Relaxed structures from a DFT study of the aqueous equilibrium [Cu(H2O)4]⁺ + C5H7NO4²⁻ ⇌ [Cu(C5H7NO4)(H2O)]⁻ + 3 H2O; ligand, in any protonation state: L-glutamate

They can include metastable forms and fragments. Learned potentials proposed many of the starting structures.

A dissolved species (5 C, 1 Cu, 11 H, 1 N and 6 O atoms, charge -1, singlet), relaxed in B3LYP-D4 in a continuum of water:
24
pbc="F F F"
Cu -0.871 -0.975 -1.168
N -1.439 0.86 -0.724
C -0.594 1.592 0.259
C -0.222 0.682 1.446
C 0.945 -0.286 1.163
C 0.917 -1.507 2.08
O 0.564 -2.63 1.587
O 1.223 -1.346 3.288
C 0.648 2.225 -0.403
O 0.886 1.984 -1.622
O 1.343 2.966 0.334
H -2.389 0.813 -0.346
H -1.508 1.415 -1.581
H -1.179 2.437 0.657
H 0.026 1.312 2.311
H -1.131 0.121 1.72
H 0.929 -0.625 0.114
H 1.9 0.242 1.307
O 0.654 -0.392 -2.866
O -0.418 -2.865 -0.796
H -1.183 -3.458 -0.737
H 0.179 -0.263 -3.7
H 0.737 0.516 -2.471
H -0.021 -2.819 0.145

A dissolved species (5 C, 1 Cu, 9 H, 1 N and 5 O atoms, charge -1, singlet), relaxed in B3LYP-D4 in a continuum of water:
21
pbc="F F F"
Cu 0.36 -1.17 -1.413
N 0.719 -1.495 0.499
C -0.399 -0.933 1.295
C -0.232 0.579 1.543
C -0.293 1.502 0.32
C 0.978 1.647 -0.528
O 0.819 1.963 -1.756
O 2.1 1.517 0.021
C -1.753 -1.23 0.609
O -1.747 -1.495 -0.631
O -2.78 -1.157 1.326
H 0.772 -2.505 0.652
H 1.608 -1.113 0.829
H -0.429 -1.421 2.282
H -1.032 0.868 2.24
H 0.717 0.736 2.08
H -1.136 1.246 -0.34
H -0.501 2.526 0.677
O 0.43 -0.253 -3.162
H 1.192 -0.487 -3.716
H 0.605 0.674 -2.825

A dissolved species (5 C, 1 Cu, 13 H, 1 N and 7 O atoms, charge -1, singlet), relaxed in B3LYP-D4 in a continuum of water:
27
pbc="F F F"
Cu -0.415 0.538 -1.226
N -0.874 -0.97 -0.018
C -0.464 -0.904 1.406
C 1.001 -0.475 1.571
C 2.037 -1.437 0.959
C 2.249 -1.271 -0.548
O 1.844 -2.169 -1.33
O 2.837 -0.205 -0.929
C -1.396 0.011 2.231
O -2.255 0.72 1.627
O -1.246 -0.023 3.477
H -1.884 -1.128 -0.057
H -0.451 -1.804 -0.435
H -0.572 -1.909 1.853
H 1.194 -0.406 2.65
H 1.134 0.54 1.158
H 1.756 -2.477 1.183
H 3.008 -1.24 1.44
O -1.712 2.403 -0.367
O 1.18 1.424 -2.155
O -2.004 1.222 -2.865
H -1.918 1.82 0.414
H -1.148 3.114 -0.03
H 1.922 0.837 -1.828
H 1.163 1.326 -3.12
H -2.228 1.848 -2.149
H -2.758 0.614 -2.909

A dissolved species (5 C, 1 Cu, 9 H, 1 N and 5 O atoms, charge -1, singlet), relaxed in B3LYP-D4 in a continuum of water:
21
pbc="F F F"
Cu -2.184 0.22 -2.853
N 1.882 1.017 0.405
C 1.172 -0.036 -0.373
C 0.747 -1.195 0.542
C -0.47 -0.967 1.45
C -0.332 -0.039 2.664
O -1.155 -0.195 3.6
O 0.573 0.859 2.669
C 0.003 0.595 -1.142
O -0.668 -0.245 -1.836
O -0.205 1.815 -1.061
H 1.399 1.097 1.365
H 1.849 1.922 -0.08
H 1.876 -0.422 -1.126
H 0.519 -2.045 -0.116
H 1.623 -1.497 1.14
H -1.317 -0.575 0.86
H -0.81 -1.942 1.829
O -3.71 0.63 -3.806
H 2.863 0.762 0.559
H -3.655 0.242 -4.692

A dissolved species with 12 outer waters (5 C, 1 Cu, 33 H, 1 N and 17 O atoms, charge -1, singlet), relaxed in B3LYP-D4 in a continuum of water:
57
pbc="F F F"
Cu 1.245 -0.506 -0.043
N 1.007 -0.517 1.889
C -0.181 0.188 2.415
C 0.034 1.716 2.54
C -0.274 2.59 1.319
C 0.644 2.512 0.105
O 0.124 2.701 -1.034
O 1.885 2.327 0.279
C -1.408 -0.107 1.545
O -1.222 -0.442 0.339
O -2.544 0.051 2.065
H 0.934 -1.516 2.12
H 1.848 -0.164 2.355
H -0.402 -0.19 3.425
H -0.622 2.062 3.351
H 1.064 1.887 2.888
H -1.31 2.445 0.981
H -0.213 3.644 1.643
O 1.865 -0.679 -1.871
H 2.861 -0.681 -1.865
H 1.604 0.133 -2.413
O -3.902 -3.236 -0.576
H -2.921 -3.231 -0.56
H -4.155 -2.359 -0.207
O 0.534 -3.582 1.778
H 0.022 -3.466 0.944
H 1.383 -3.954 1.495
O 1.073 1.426 -3.223
H 0.258 1.009 -3.59
H 0.756 1.966 -2.453
O -1.083 -3.041 -0.437
H -0.69 -2.968 -1.337
H -1.159 -2.102 -0.146
O -1.241 0.005 -3.864
H -1.656 0.396 -3.055
H -0.9 -0.869 -3.579
O -2.954 0.862 4.645
H -2.783 0.552 3.721
H -3.67 0.295 4.966
O -2.184 1.248 -1.583
H -1.443 1.876 -1.418
H -2.021 0.558 -0.901
O 4.504 -0.288 -1.64
H 5.078 -0.476 -2.398
H 4.319 0.687 -1.685
O 3.658 2.301 -1.752
H 3.129 2.258 -2.564
H 2.976 2.331 -1.026
O 0.003 -2.409 -2.923
H 0.318 -3.054 -3.574
H 0.802 -1.919 -2.619
O 3.674 1.258 2.052
H 2.978 1.651 1.472
H 4.216 0.728 1.449
O -4.608 -0.718 0.463
H -5.383 -0.772 1.043
H -3.867 -0.418 1.052

A dissolved species with 12 outer waters (5 C, 1 Cu, 35 H, 1 N and 18 O atoms, charge -1, singlet), relaxed in B3LYP-D4 in a continuum of water:
60
pbc="F F F"
Cu -1.346 -0.466 -0.913
N -1.99 1.158 -0.006
C -1.12 1.725 1.056
C -0.628 0.618 2.005
C 0.574 -0.179 1.461
C 0.628 -1.618 1.948
O 0.806 -2.54 1.088
O 0.498 -1.841 3.183
C 0.036 2.559 0.481
O 0.114 2.716 -0.776
O 0.833 3.058 1.311
H -2.89 0.931 0.424
H -2.195 1.882 -0.7
H -1.714 2.439 1.652
H -0.374 1.066 2.973
H -1.484 -0.051 2.189
H 0.59 -0.187 0.36
H 1.513 0.308 1.774
O -0.092 0.668 -2.621
O -0.758 -2.338 -1.122
H -1.456 -3.032 -0.953
H -0.785 1.021 -3.229
H 0.082 1.403 -1.991
H -0.115 -2.458 -0.372
O -0.572 -4.888 1.5
H 0.006 -4.104 1.338
H -0.796 -4.783 2.451
O 2.841 -1.988 -0.833
H 2.15 -2.163 -0.161
H 2.334 -1.864 -1.663
O -1.785 3.959 -2.369
H -1.094 3.581 -1.779
H -1.393 4.766 -2.735
O -0.826 -4.024 4.157
H -0.285 -3.257 3.839
H -0.25 -4.498 4.776
O -2.45 -4.264 -0.362
H -1.836 -4.577 0.356
H -2.532 -5.013 -0.972
O 2.034 4.065 -2.183
H 1.575 4.803 -2.611
H 1.331 3.594 -1.668
O 0.99 -2.471 -5.752
H 0.067 -2.354 -6.023
H 1.008 -2.197 -4.803
O 1.146 0.044 5.029
H 0.357 0.193 5.572
H 0.863 -0.618 4.348
O 1.917 2.468 3.824
H 1.441 2.58 2.973
H 1.604 1.614 4.195
O 1.126 -1.717 -3.102
H 0.451 -2.197 -2.578
H 0.818 -0.783 -3.017
O -2.037 1.879 -4.141
H -2.911 1.482 -4.012
H -2.027 2.677 -3.555
O 2.967 4.597 0.455
H 2.823 4.561 -0.512
H 2.217 4.054 0.796

A dissolved species with 12 outer waters (5 C, 1 Cu, 37 H, 1 N and 19 O atoms, charge -1, singlet), relaxed in B3LYP-D4 in a continuum of water:
63
pbc="F F F"
Cu 0.24 0.67 -1.152
N -0.023 -0.981 -0.009
C 0.296 -0.992 1.44
C 1.654 -0.344 1.746
C 2.879 -1.126 1.234
C 3.112 -1.012 -0.267
O 2.795 -1.987 -1.01
O 3.609 0.065 -0.716
C -0.803 -0.281 2.246
O -1.203 0.859 1.878
O -1.247 -0.877 3.268
H -0.99 -1.29 -0.145
H 0.546 -1.703 -0.456
H 0.324 -2.033 1.795
H 1.745 -0.267 2.84
H 1.663 0.685 1.351
H 2.784 -2.185 1.513
H 3.772 -0.72 1.734
O -0.31 2.546 0.003
O 1.831 1.458 -2.252
O -1.605 0.659 -2.517
H -0.554 1.987 0.783
H 0.509 3.046 0.238
H 2.585 0.999 -1.813
H 1.82 1.099 -3.179
H -2.067 1.481 -2.223
H -2.128 -0.069 -2.101
O -5.406 0.524 2.668
H -4.724 0.391 3.377
H -5.887 1.325 2.927
O 1.797 0.338 -4.716
H 0.835 0.228 -4.902
H 2.119 -0.545 -4.415
O -0.206 -3.175 4.325
H -0.575 -2.349 3.925
H -0.624 -3.232 5.197
O 2.859 -1.993 -3.705
H 2.849 -1.953 -2.71
H 2.391 -2.811 -3.928
O 1.615 -4.265 -0.082
H 1.421 -4.768 -0.886
H 2.059 -3.44 -0.404
O -2.749 2.836 -1.241
H -1.872 2.94 -0.807
H -3.234 2.257 -0.613
O -3.442 0.077 4.523
H -2.613 -0.22 4.056
H -3.192 0.895 4.979
O -3.005 -1.179 -1.035
H -3.789 -1.61 -1.406
H -3.35 -0.484 -0.416
O 4.043 2.19 0.861
H 4.897 2.55 0.58
H 3.9 1.382 0.295
O -3.633 0.899 0.6
H -2.792 0.914 1.113
H -4.339 0.804 1.285
O -0.94 0.253 -5.116
H -1.249 0.395 -4.185
H -1.306 -0.605 -5.376
O 1.978 3.935 0.566
H 2.18 4.491 -0.202
H 2.749 3.315 0.641

A dissolved species with 12 outer waters (5 C, 1 Cu, 37 H, 1 N and 19 O atoms, charge -1, singlet), relaxed in B3LYP-D4 in a continuum of water:
63
pbc="F F F"
Cu -0.362 1.04 -0.053
N 1.448 0.518 -0.731
C 1.676 -0.739 -1.475
C 1.056 -1.938 -0.738
C -0.467 -2.086 -0.937
C -1.085 -2.875 0.202
O -1.793 -2.244 1.057
O -0.831 -4.105 0.304
C 1.213 -0.642 -2.939
O 0.713 0.44 -3.365
O 1.385 -1.671 -3.643
H 1.767 1.3 -1.304
H 2.065 0.53 0.086
H 2.763 -0.922 -1.537
H 1.56 -2.859 -1.06
H 1.289 -1.812 0.332
H -0.667 -2.606 -1.886
H -0.947 -1.098 -0.985
O -0.626 3.232 0.659
O -1.865 0.409 1.252
O -1.511 1.495 -2.089
H -0.1 3.213 1.493
H -1.574 3.217 0.924
H -1.923 -0.579 1.132
H -1.517 0.532 2.168
H -1.365 2.462 -2.14
H -0.761 1.112 -2.598
O 3.376 3.481 -0.895
H 2.767 3.314 -1.657
H 3.323 4.436 -0.738
O 0.45 -1.598 -6.189
H 0.121 -0.7 -6.343
H 0.784 -1.581 -5.252
O -0.667 0.651 3.734
H -1.21 0.719 4.533
H -0.307 -0.27 3.723
O 1.647 3.047 -3.001
H 0.846 3.505 -2.66
H 1.35 2.123 -3.163
O -3.317 2.735 1.075
H -3.743 2.933 1.922
H -3.018 1.8 1.149
O -0.505 -4.761 3.055
H -0.541 -4.621 2.082
H -1.378 -4.417 3.338
O 0.864 2.762 2.9
H 0.996 3.397 3.62
H 0.357 2.009 3.292
O 0.191 -1.839 3.097
H -0.478 -1.887 2.385
H 0.191 -2.75 3.445
O 0.502 -5.47 -1.642
H 0.015 -4.959 -0.947
H -0.042 -6.256 -1.795
O -3.01 -3.42 3.195
H -3.071 -2.713 3.854
H -2.6 -2.99 2.4
O 3.167 1.972 1.467
H 2.37 2.259 1.96
H 3.185 2.526 0.656
O -0.612 4.171 -1.864
H -0.987 5.056 -1.978
H -0.555 4.009 -0.891
